Relaxed structures from a DFT study of the ligand transfer F* + BCl3 → Cl* + BFCl2, which hands Cl to a top Si atom (originally bonded to 3 O and 1 F) on α-cristobalite SiO2(101) with 4.9 F per nm²

They can include metastable forms and reference structures, such as a clean host or a free molecule. Learned potentials proposed many of the starting structures, and made any amorphous part.

A slab (BCl3F8H8O56Si32), relaxed in r2SCAN+rVV10 with the first 40 atoms held:
108
Lattice="12.8567 0 0 -2.0524 12.6918 0 0 0 25" pbc="T T F"
H 7.08 2.814 6
H 3.353 5.987 6
H -0.375 9.16 6
H 8.755 12.333 6
H 1.73 0.184 6.474
H 10.859 3.357 6.474
H 7.132 6.53 6.474
H 3.405 9.703 6.474
O 5.86 1.102 7.332
O 2.133 4.275 7.332
O 11.262 7.448 7.332
O 7.535 10.621 7.332
Si 6.589 2.542 7.355
Si 2.862 5.715 7.355
Si -0.866 8.888 7.355
Si 8.264 12.061 7.355
Si 2.254 0.295 7.843
O 9.267 0.518 7.774
Si 11.383 3.467 7.843
O 5.539 3.691 7.774
Si 7.656 6.64 7.843
O 1.812 6.864 7.774
Si 3.929 9.813 7.843
O 10.941 10.037 7.774
O 0 2.816 7.898
O 9.129 5.989 7.898
O 5.402 9.162 7.898
O 1.675 12.335 7.898
Si 5.232 0.017 8.345
O 2.383 1.84 8.29
Si 1.505 3.19 8.345
O 11.512 5.013 8.29
Si 10.634 6.363 8.345
O 7.785 8.186 8.29
Si 6.907 9.536 8.345
O 4.058 11.358 8.29
O 7.806 2.577 8.414
O 4.078 5.75 8.414
O 0.351 8.923 8.414
O 9.481 12.096 8.414
Si 9.104 1.719 8.845
Si 5.377 4.892 8.845
Si 1.649 8.064 8.846
Si 10.778 11.237 8.845
O 10.407 2.674 8.866
O 6.681 5.847 8.865
O 2.953 9.02 8.865
O -0.774 12.193 8.866
O 5.258 0.647 9.834
O 1.533 3.819 9.833
O 10.666 6.991 9.834
O 6.94 10.168 9.832
O 8.902 1.125 10.331
O 5.179 4.297 10.329
O 1.448 7.472 10.332
O 10.576 10.642 10.33
Si 4.704 0.362 11.322
O 0.231 2.107 11.313
Si 0.978 3.54 11.321
O 9.379 5.278 11.324
Si 10.116 6.716 11.325
O 5.648 8.445 11.302
Si 6.383 9.883 11.319
O 1.914 11.617 11.308
O 3.651 1.508 11.743
O -0.063 4.699 11.736
O 9.069 7.871 11.736
O 5.336 11.037 11.733
Si 9.51 1.273 11.822
Si 5.789 4.447 11.819
Si 2.061 7.624 11.822
Si -1.672 10.795 11.821
O 10.98 0.611 11.89
O 7.262 3.792 11.888
O 3.533 6.969 11.886
O -0.202 10.133 11.891
O 9.658 2.826 12.242
O 5.927 6 12.237
O 2.2 9.176 12.244
O -1.525 12.349 12.234
Si 12.488 0.99 12.306
Si 8.769 4.163 12.311
Si 5.041 7.339 12.306
Si 1.306 10.509 12.306
O 5.918 0.399 12.383
O 2.193 3.571 12.381
O 11.331 6.758 12.385
O 7.595 9.922 12.384
O 8.524 0.498 12.83
Si 3.499 2.725 12.793
O 4.81 3.652 12.816
Si -0.223 5.905 12.798
O 1.081 6.846 12.834
Si 8.901 9.077 12.797
O 10.2 10.025 12.834
Si 5.172 12.244 12.794
F 12.527 1.557 13.771
F 8.807 4.728 13.778
F 5.096 7.934 13.76
F 1.343 11.086 13.768
F 3.305 2.157 14.242
F -0.428 5.321 14.236
F 8.697 8.488 14.234
F 4.966 11.659 14.232
Cl 3.16 5.532 15.126
Cl 6.093 5.056 15.66
B 4.425 4.786 16.075
Cl 4.006 3.785 17.426

A slab (BCl3F8H8O56Si32), relaxed in r2SCAN+rVV10 with the first 40 atoms held:
108
Lattice="12.8567 0 0 -2.0524 12.6918 0 0 0 25" pbc="T T F"
H 7.08 2.814 6
H 3.353 5.987 6
H -0.375 9.16 6
H 8.755 12.333 6
H 1.73 0.184 6.474
H 10.859 3.357 6.474
H 7.132 6.53 6.474
H 3.405 9.703 6.474
O 5.86 1.102 7.332
O 2.133 4.275 7.332
O 11.262 7.448 7.332
O 7.535 10.621 7.332
Si 6.589 2.542 7.355
Si 2.862 5.715 7.355
Si -0.866 8.888 7.355
Si 8.264 12.061 7.355
Si 2.254 0.295 7.843
O 9.267 0.518 7.774
Si 11.383 3.467 7.843
O 5.539 3.691 7.774
Si 7.656 6.64 7.843
O 1.812 6.864 7.774
Si 3.929 9.813 7.843
O 10.941 10.037 7.774
O 0 2.816 7.898
O 9.129 5.989 7.898
O 5.402 9.162 7.898
O 1.675 12.335 7.898
Si 5.232 0.017 8.345
O 2.383 1.84 8.29
Si 1.505 3.19 8.345
O 11.512 5.013 8.29
Si 10.634 6.363 8.345
O 7.785 8.186 8.29
Si 6.907 9.536 8.345
O 4.058 11.358 8.29
O 7.806 2.577 8.414
O 4.078 5.75 8.414
O 0.351 8.923 8.414
O 9.481 12.096 8.414
Si 9.104 1.719 8.845
Si 5.377 4.892 8.845
Si 1.649 8.065 8.846
Si 10.778 11.237 8.845
O 10.407 2.674 8.866
O 6.681 5.847 8.865
O 2.953 9.019 8.865
O -0.774 12.192 8.865
O 5.258 0.646 9.834
O 1.534 3.817 9.834
O 10.667 6.993 9.833
O 6.939 10.167 9.833
O 8.901 1.124 10.33
O 5.182 4.297 10.329
O 1.445 7.472 10.332
O 10.576 10.642 10.33
Si 4.702 0.359 11.321
O 0.231 2.102 11.31
Si 0.977 3.535 11.321
O 9.378 5.274 11.312
Si 10.114 6.713 11.322
O 5.645 8.442 11.3
Si 6.381 9.88 11.319
O 1.913 11.613 11.305
O 3.647 1.504 11.741
O -0.066 4.694 11.736
O 9.066 7.865 11.735
O 5.335 11.035 11.734
Si 9.508 1.272 11.821
Si 5.788 4.447 11.822
Si 2.057 7.621 11.822
Si -1.674 10.792 11.822
O 10.978 0.609 11.891
O 7.262 3.795 11.898
O 3.529 6.967 11.884
O -0.204 10.131 11.892
O 9.657 2.824 12.241
O 5.921 6 12.243
O 2.196 9.172 12.248
O -1.529 12.346 12.238
Si 12.486 0.988 12.306
Si 8.772 4.164 12.308
Si 5.036 7.339 12.307
Si 1.304 10.507 12.306
O 5.915 0.396 12.384
O 2.19 3.566 12.383
O 11.328 6.753 12.384
O 7.592 9.917 12.385
O 8.521 0.499 12.829
Si 3.496 2.721 12.792
O 4.808 3.647 12.813
Si -0.227 5.9 12.797
O 1.077 6.841 12.834
Si 8.899 9.072 12.796
O 10.198 10.019 12.832
Si 5.17 12.242 12.795
F 12.527 1.56 13.769
F 8.826 4.739 13.771
F 5.087 7.941 13.757
F 1.343 11.089 13.766
F 3.305 2.152 14.241
F -0.434 5.316 14.235
F 8.695 8.483 14.234
F 4.966 11.657 14.233
Cl 3.199 5.533 15.12
Cl 6.139 5.069 15.622
B 4.476 4.783 16.049
Cl 4.078 3.758 17.388
